Relaxed crystal structures

Ca2Pb3O8 (R-3m), relaxed in r2SCAN+rVV10:
{"group": "R-3m", "cell": {"a": 6.523, "c": 16.048}, "sites": [["Ca", "6c", 0, 0, 0.354], ["Pb", "9d", 0.5, 0, 0.5], ["O", "6c", 0, 0, 0.0957], ["O", "18h", 0.1521, 0.8479, 0.2431]]}

Ca(O2)2 (C2/m), relaxed in r2SCAN+rVV10:
{"group": "C2/m", "cell": {"a": 8.613, "b": 4.002, "c": 4.038, "beta": 114.46}, "sites": [["Ca", "2a", 0, 0, 0], ["O", "4i", 0.6661, 0, 0.2049], ["O", "4i", 0.8335, 0, 0.352]]}

CaO2 (C2/c), relaxed in r2SCAN+rVV10:
{"group": "C2/c", "cell": {"a": 7.058, "b": 3.543, "c": 6.987, "beta": 123.35}, "sites": [["Ca", "4e", 0, 0.0919, 0.25], ["O", "8f", 0.1042, 0.4067, 0.0203]]}

Ca2PbO3 (P21/m), relaxed in r2SCAN+rVV10:
{"group": "P2_1/m", "cell": {"a": 3.44, "b": 3.436, "c": 15.508, "beta": 87.59}, "sites": [["Ca", "2e", 0.2356, 0.25, 0.0767], ["Ca", "2e", 0.7076, 0.75, 0.2294], ["Pb", "2e", 0.1933, 0.25, 0.3965], ["O", "2e", 0.7356, 0.75, 0.0756], ["O", "2e", 0.205, 0.25, 0.2317], ["O", "2e", 0.6559, 0.75, 0.372]]}

Ca4PbO5 (P21/m), relaxed in r2SCAN+rVV10:
{"group": "P2_1/m", "cell": {"a": 3.411, "b": 3.41, "c": 25.144, "beta": 88.84}, "sites": [["Ca", "2e", 0.2429, 0.25, 0.0473], ["Ca", "2e", 0.7288, 0.75, 0.142], ["Ca", "2e", 0.2148, 0.25, 0.2367], ["Ca", "2e", 0.7012, 0.75, 0.3312], ["Pb", "2e", 0.198, 0.25, 0.4353], ["O", "2e", 0.743, 0.75, 0.0473], ["O", "2e", 0.2288, 0.25, 0.1421], ["O", "2e", 0.7147, 0.75, 0.2362], ["O", "2e", 0.1998, 0.25, 0.3328], ["O", "2e", 0.6729, 0.75, 0.4193]]}

PbO2 (R-3m), relaxed in r2SCAN+rVV10:
{"group": "R-3m", "cell": {"a": 3.502, "c": 10.937}, "sites": [["Pb", "3a", 0, 0, 0], ["O", "6c", 0, 0, 0.2486]]}
